Relaxed structures: I4/mmm Mn3Ga(001) on Fm-3m Cu(100)

2 cells of Mn3Ga(001) on 5 of Cu(100), with [1-10] along [01-3]; the film is strained by +5.0% and +5.0% in the plane and −5.4% along its normal. The learned potential PET-MAD placed the film on the substrate, for up to three pairs of terminations. DFT then relaxed up to 6 Å on each side of the interface, with the rest of the substrate held and the rest of the film rigid, and the same atoms of each slab alone.

The interface (35 Cu, 8 Ga and 24 Mn atoms), relaxed in r2SCAN+rVV10:
67
Lattice="2.5239 5.0479 0 -5.0479 2.5239 0 0 0 38.4" pbc="T T F"
Cu -2.524 2.523 6.886
Cu 0 2.523 6.886
Cu -2.524 5.047 6.886
Cu 0 5.047 6.886
Cu -2.524 7.57 6.886
Cu -1.263 1.261 8.604
Cu -3.787 3.784 8.604
Cu -1.263 3.784 8.604
Cu 1.261 3.784 8.604
Cu -1.263 6.308 8.604
Cu 0.001 0.001 10.381
Cu -2.523 2.525 10.381
Cu 0.001 2.525 10.381
Cu -2.523 5.049 10.381
Cu 0.001 5.049 10.381
Cu -1.262 1.262 12.135
Cu -3.786 3.786 12.135
Cu -1.262 3.786 12.135
Cu 1.262 3.786 12.135
Cu -1.262 6.31 12.135
Cu 0.001 0.001 13.926
Cu -2.52 2.549 13.891
Cu -0.023 2.523 13.895
Cu -2.498 5.05 13.893
Cu 0 5.024 13.891
Cu -1.337 1.279 15.632
Cu 1.247 3.711 15.632
Cu -3.763 3.861 15.629
Cu -1.184 6.295 15.628
Cu -1.258 3.789 15.787
Cu -5.041 2.527 17.088
Cu -0.458 2.227 17.68
Cu -2.808 2.993 17.676
Cu 0.301 4.589 17.676
Cu -2.04 5.356 17.687
Mn -2.511 1.267 19.449
Mn -5.035 2.529 19.479
Mn -1.25 3.789 19.545
Mn -3.775 5.052 19.451
Mn -0.616 1.893 21.247
Mn -1.882 5.688 21.246
Ga -3.149 3.154 21.257
Ga 0.651 4.428 21.256
Mn -2.511 1.267 23.004
Mn -5.035 2.529 23.005
Mn -1.249 3.791 22.994
Mn -3.773 5.053 23.002
Ga -0.618 1.898 24.767
Mn -3.142 3.16 24.767
Mn 0.644 4.422 24.767
Ga -1.88 5.684 24.767
Mn -2.511 1.267 26.487
Mn -5.035 2.529 26.487
Mn -1.249 3.791 26.487
Mn -3.773 5.053 26.487
Mn -0.618 1.898 28.208
Ga -3.142 3.16 28.208
Ga 0.644 4.422 28.208
Mn -1.88 5.684 28.208
Mn -2.511 1.267 29.929
Mn -5.035 2.529 29.929
Mn -1.249 3.791 29.929
Mn -3.773 5.053 29.929
Ga -0.618 1.898 31.649
Mn -3.142 3.16 31.649
Mn 0.644 4.422 31.649
Ga -1.88 5.684 31.649

The strained slab of I4/mmm Mn3Ga(001) alone (8 Ga and 24 Mn atoms), relaxed in r2SCAN+rVV10:
32
Lattice="2.5239 5.0479 0 -5.0479 2.5239 0 0 0 25.6" pbc="T T F"
Mn -2.511 1.267 6.716
Mn -5.035 2.529 6.716
Mn -1.249 3.791 6.716
Mn -3.773 5.053 6.716
Mn -0.618 1.898 8.437
Mn -1.88 5.684 8.437
Ga -3.142 3.16 8.507
Ga 0.644 4.422 8.507
Mn -2.511 1.267 10.206
Mn -5.035 2.529 10.206
Mn -1.249 3.791 10.206
Mn -3.773 5.053 10.206
Ga -0.618 1.898 11.94
Mn -3.142 3.16 11.94
Mn 0.644 4.422 11.94
Ga -1.88 5.684 11.94
Mn -2.511 1.267 13.66
Mn -5.035 2.529 13.66
Mn -1.249 3.791 13.66
Mn -3.773 5.053 13.66
Mn -0.618 1.898 15.381
Ga -3.142 3.16 15.381
Ga 0.644 4.422 15.381
Mn -1.88 5.684 15.381
Mn -2.511 1.267 17.102
Mn -5.035 2.529 17.102
Mn -1.249 3.791 17.102
Mn -3.773 5.053 17.102
Ga -0.618 1.898 18.822
Mn -3.142 3.16 18.822
Mn 0.644 4.422 18.822
Ga -1.88 5.684 18.822

The interface (35 Cu, 8 Ga and 24 Mn atoms), relaxed in r2SCAN+rVV10:
67
Lattice="2.5239 5.0479 0 -5.0479 2.5239 0 0 0 38.4" pbc="T T F"
Cu -2.524 2.523 6.857
Cu 0 2.523 6.857
Cu -2.524 5.047 6.857
Cu 0 5.047 6.857
Cu -2.524 7.57 6.857
Cu -1.263 1.261 8.575
Cu -3.787 3.784 8.575
Cu -1.263 3.784 8.575
Cu 1.261 3.784 8.575
Cu -1.263 6.308 8.575
Cu 0.001 0.001 10.353
Cu -2.523 2.525 10.353
Cu 0.001 2.525 10.353
Cu -2.523 5.049 10.353
Cu 0.001 5.049 10.353
Cu -1.262 1.262 12.107
Cu -3.786 3.786 12.107
Cu -1.262 3.786 12.107
Cu 1.262 3.786 12.107
Cu -1.262 6.31 12.107
Cu -0.003 0.012 13.865
Cu -2.537 2.522 13.867
Cu 0.013 2.526 13.865
Cu -2.522 5.034 13.867
Cu 0 5.048 13.893
Cu -1.22 1.3 15.614
Cu -1.298 3.749 15.615
Cu 1.298 3.745 15.616
Cu -1.302 6.348 15.613
Cu -3.789 3.786 15.707
Cu 0.002 5.054 17.131
Cu -2.564 2.448 17.46
Cu 0.043 2.606 17.483
Cu -2.446 5 17.469
Cu 2.444 5.082 17.472
Mn -3.796 3.752 19.406
Ga -1.284 2.469 19.543
Mn -0.039 4.995 19.498
Ga -2.552 6.279 19.544
Mn -0.646 0.576 21.28
Mn -3.166 1.861 21.279
Mn 0.595 3.103 21.282
Mn -1.928 4.387 21.281
Mn -1.286 2.482 23.035
Ga -0.024 5.006 23.047
Mn -2.548 6.268 23.035
Ga -3.81 3.743 23.052
Mn -0.655 0.589 24.797
Mn -3.179 1.851 24.797
Mn 0.607 3.113 24.797
Mn -1.917 4.375 24.797
Ga -1.286 2.482 26.517
Mn -3.81 3.744 26.517
Mn -0.024 5.006 26.517
Ga -2.548 6.268 26.517
Mn -0.655 0.589 28.238
Mn -3.179 1.851 28.238
Mn 0.607 3.113 28.238
Mn -1.917 4.375 28.238
Mn -1.286 2.482 29.959
Ga -3.81 3.744 29.959
Ga -0.024 5.006 29.959
Mn -2.548 6.268 29.959
Mn -0.655 0.589 31.679
Mn -3.179 1.851 31.679
Mn 0.607 3.113 31.679
Mn -1.917 4.375 31.679

The strained slab of I4/mmm Mn3Ga(001) alone (8 Ga and 24 Mn atoms), relaxed in r2SCAN+rVV10:
32
Lattice="2.5239 5.0479 0 -5.0479 2.5239 0 0 0 25.6" pbc="T T F"
Ga -1.285 2.484 6.733
Mn -3.809 3.746 6.658
Mn -0.023 5.008 6.658
Ga -2.547 6.27 6.733
Mn -0.654 0.591 8.45
Mn -3.178 1.853 8.45
Mn 0.608 3.115 8.45
Mn -1.916 4.377 8.45
Mn -1.285 2.484 10.195
Ga -3.809 3.746 10.223
Ga -0.023 5.008 10.223
Mn -2.547 6.27 10.195
Mn -0.654 0.591 11.94
Mn -3.178 1.853 11.94
Mn 0.608 3.115 11.94
Mn -1.916 4.377 11.94
Ga -1.285 2.484 13.66
Mn -3.809 3.746 13.66
Mn -0.023 5.008 13.66
Ga -2.547 6.27 13.66
Mn -0.654 0.591 15.381
Mn -3.178 1.853 15.381
Mn 0.608 3.115 15.381
Mn -1.916 4.377 15.381
Mn -1.285 2.484 17.102
Ga -3.809 3.746 17.102
Ga -0.023 5.008 17.102
Mn -2.547 6.27 17.102
Mn -0.654 0.591 18.822
Mn -3.178 1.853 18.822
Mn 0.608 3.115 18.822
Mn -1.916 4.377 18.822
